Relaxed surfaces of CaCs2Lu4Te8 (Pmma)

Miller indices refer to the conventional cell with roughly a = 32.2 Å, b = 4.4 Å, c = 7.5 Å. A slab's termination, or an adsorbate's site, needn't be the most stable one. Unless it was free, the lattice is the bulk crystal's, which may come from another functional.

A (100) slab (4 Ca, 8 Cs, 16 Lu and 32 Te atoms), relaxed in r2SCAN+rVV10:
60
Lattice="7.5199 0 0 0 8.7324 0 0 0 48.5436" pbc="T T F"
Cs 5.097 0.278 8.533
Cs 1.282 6.282 8.518
Te 3.83 6.548 10.926
Te 0.104 8.728 10.942
Te 3.731 2.25 10.972
Te 0.015 4.284 10.982
Lu 2.605 0.018 12.638
Lu 6.315 6.52 12.642
Lu 6.246 2.174 12.668
Lu 2.546 4.378 12.655
Te 5.029 4.371 14.346
Te 5.051 8.698 14.338
Te 1.291 2.176 14.366
Te 1.315 6.565 14.368
Ca 7.519 0.004 16.239
Ca 7.514 4.368 16.23
Te 2.479 0.002 18.125
Te 6.212 2.186 18.1
Te 2.477 4.369 18.123
Te 6.214 6.551 18.1
Lu 4.943 0.002 19.823
Lu 1.234 2.186 19.812
Lu 4.941 4.369 19.822
Lu 1.235 6.551 19.812
Te 7.461 0.003 21.498
Te 3.736 2.186 21.512
Te 7.46 4.368 21.498
Te 3.736 6.552 21.513
Cs 2.456 0.002 24.272
Cs 6.249 2.186 24.274
Cs 2.456 4.369 24.271
Cs 6.249 6.552 24.27
Te 7.46 0.002 27.045
Te 3.736 2.185 27.031
Te 7.461 4.369 27.045
Te 3.736 6.552 27.031
Lu 4.941 0.002 28.721
Lu 1.235 2.185 28.731
Lu 4.943 4.369 28.72
Lu 1.234 6.552 28.732
Te 2.477 0.002 30.42
Te 6.214 2.185 30.443
Te 2.479 4.368 30.418
Te 6.212 6.552 30.443
Ca 7.514 0.002 32.313
Ca 7.519 4.37 32.305
Te 5.029 0.005 34.197
Te 1.315 2.199 34.175
Te 5.051 4.332 34.205
Te 1.291 6.542 34.177
Lu 2.546 0.011 35.888
Lu 6.315 2.153 35.902
Lu 2.605 4.384 35.906
Lu 6.246 6.541 35.876
Te 3.83 2.182 37.618
Te 0.104 4.362 37.602
Te 3.731 6.616 37.572
Te 0.015 8.65 37.562
Cs 1.282 1.915 40.026
Cs 5.097 4.644 40.011

A (001) slab (4 Ca, 8 Cs, 16 Lu and 32 Te atoms), relaxed in r2SCAN+rVV10 with the first 36 atoms held:
60
Lattice="4.3662 0 0 0 32.1636 0 0 0 34.0241" pbc="T T F"
Te 0 21.349 13.194
Te 0 26.896 13.194
Ca 0 0 13.252
Te 0 5.267 13.31
Te 0 10.815 13.31
Ca 0 16.082 13.252
Cs 2.183 8.041 14.522
Lu 2.183 19.663 14.487
Lu 2.183 28.583 14.487
Te 2.183 1.868 14.559
Te 2.183 14.214 14.559
Te 0 17.975 15.73
Cs 0 24.123 15.71
Te 0 30.27 15.73
Lu 0 3.59 15.829
Lu 0 12.492 15.829
Te 2.183 5.281 17.034
Te 2.183 10.801 17.034
Te 2.183 21.362 16.99
Te 2.183 26.883 16.99
Lu 0 19.671 18.195
Lu 0 28.574 18.195
Te 0 1.893 18.294
Cs 0 8.041 18.314
Te 0 14.189 18.294
Lu 2.183 3.581 19.537
Lu 2.183 12.501 19.537
Te 2.183 17.949 19.465
Cs 2.183 24.123 19.502
Te 2.183 30.296 19.465
Te 0 21.349 20.714
Te 0 26.896 20.714
Ca 0 0 20.772
Te 0 5.267 20.83
Te 0 10.815 20.83
Ca 0 16.082 20.772
Cs 0 24.123 7.875
Te 2.183 21.251 9.27
Te 2.183 26.995 9.27
Lu 0 19.871 10.742
Lu 0 28.374 10.742
Te 0 1.991 10.832
Te 0 14.091 10.832
Cs 2.183 24.123 11.82
Te 2.183 18.012 11.851
Te 2.183 30.234 11.851
Lu 2.183 3.467 12.138
Lu 2.183 12.615 12.138
Lu 2.183 19.549 21.886
Lu 2.183 28.696 21.886
Te 2.183 1.93 22.173
Cs 2.183 8.041 22.204
Te 2.183 14.152 22.173
Te 0 18.073 23.192
Te 0 30.173 23.192
Lu 0 3.789 23.282
Lu 0 12.292 23.282
Te 2.183 5.169 24.754
Te 2.183 10.913 24.754
Cs 0 8.041 26.149

A (100) slab (8 Ca, 16 Cs, 32 Lu and 64 Te atoms), relaxed in r2SCAN+rVV10 with the first 64 atoms held:
120
Lattice="7.5199 0 0 0 8.7324 0 0 0 80.7072" pbc="T T F"
Cs 2.458 0 24.272
Cs 6.25 2.183 24.272
Cs 2.458 4.366 24.272
Cs 6.25 6.549 24.272
Te 7.462 0 27.045
Te 3.738 2.183 27.032
Te 7.462 4.366 27.045
Te 3.738 6.549 27.032
Lu 4.943 0 28.723
Lu 1.235 2.183 28.732
Lu 4.943 4.366 28.723
Lu 1.235 6.549 28.732
Te 2.478 0 30.419
Te 6.213 2.183 30.445
Te 2.478 4.366 30.419
Te 6.213 6.549 30.445
Ca 0 0 32.313
Ca 0 4.366 32.313
Te 5.042 0 34.206
Te 1.307 2.183 34.18
Te 5.042 4.366 34.206
Te 1.307 6.549 34.18
Lu 2.577 0 35.902
Lu 6.285 2.183 35.894
Lu 2.577 4.366 35.902
Lu 6.285 6.549 35.894
Te 0.058 0 37.58
Te 3.782 2.183 37.593
Te 0.058 4.366 37.58
Te 3.782 6.549 37.593
Cs 5.062 0 40.354
Cs 1.27 2.183 40.354
Cs 5.062 4.366 40.354
Cs 1.27 6.549 40.354
Te 0.058 0 43.127
Te 3.782 2.183 43.114
Te 0.058 4.366 43.127
Te 3.782 6.549 43.114
Lu 2.577 0 44.805
Lu 6.285 2.183 44.813
Lu 2.577 4.366 44.805
Lu 6.285 6.549 44.813
Te 5.042 0 46.501
Te 1.307 2.183 46.527
Te 5.042 4.366 46.501
Te 1.307 6.549 46.527
Ca 0 0 48.394
Ca 0 4.366 48.394
Te 2.478 0 50.288
Te 6.213 2.183 50.262
Te 2.478 4.366 50.288
Te 6.213 6.549 50.262
Lu 4.943 0 51.984
Lu 1.235 2.183 51.976
Lu 4.943 4.366 51.984
Lu 1.235 6.549 51.976
Te 7.462 0 53.662
Te 3.738 2.183 53.675
Te 7.462 4.366 53.662
Te 3.738 6.549 53.675
Cs 2.458 0 56.435
Cs 6.25 2.183 56.435
Cs 2.458 4.366 56.435
Cs 6.25 6.549 56.435
Cs 5.097 0.278 8.533
Cs 1.282 6.282 8.518
Te 3.83 6.548 10.926
Te 0.104 8.728 10.942
Te 3.731 2.25 10.972
Te 0.015 4.284 10.982
Lu 2.605 0.018 12.638
Lu 6.314 6.52 12.642
Lu 6.246 2.174 12.668
Lu 2.546 4.378 12.655
Te 5.029 4.371 14.346
Te 5.051 8.698 14.338
Te 1.29 2.176 14.366
Te 1.315 6.565 14.368
Ca 7.518 0.004 16.239
Ca 7.514 4.368 16.23
Te 2.479 0.002 18.125
Te 6.212 2.186 18.1
Te 2.477 4.369 18.123
Te 6.214 6.551 18.1
Lu 4.943 0.002 19.823
Lu 1.234 2.186 19.812
Lu 4.941 4.369 19.822
Lu 1.235 6.551 19.812
Te 7.461 0.003 21.498
Te 3.736 2.186 21.512
Te 7.46 4.368 21.498
Te 3.736 6.552 21.513
Te 7.46 0.002 59.209
Te 3.736 2.185 59.195
Te 7.461 4.369 59.209
Te 3.736 6.552 59.195
Lu 4.941 0.002 60.885
Lu 1.235 2.185 60.895
Lu 4.943 4.369 60.884
Lu 1.234 6.552 60.895
Te 2.477 0.002 62.584
Te 6.214 2.185 62.607
Te 2.479 4.368 62.582
Te 6.212 6.552 62.607
Ca 7.514 0.002 64.477
Ca 7.518 4.37 64.469
Te 1.315 2.199 66.339
Te 1.29 6.543 66.341
Te 5.029 0.005 66.361
Te 5.051 4.332 66.369
Lu 6.246 6.541 68.039
Lu 2.546 0.011 68.052
Lu 6.314 2.153 68.065
Lu 2.605 4.384 68.07
Te 3.731 6.616 69.735
Te 0.015 8.65 69.725
Te 3.83 2.182 69.781
Te 0.104 4.362 69.766
Cs 1.282 1.915 72.19
Cs 5.097 4.644 72.175
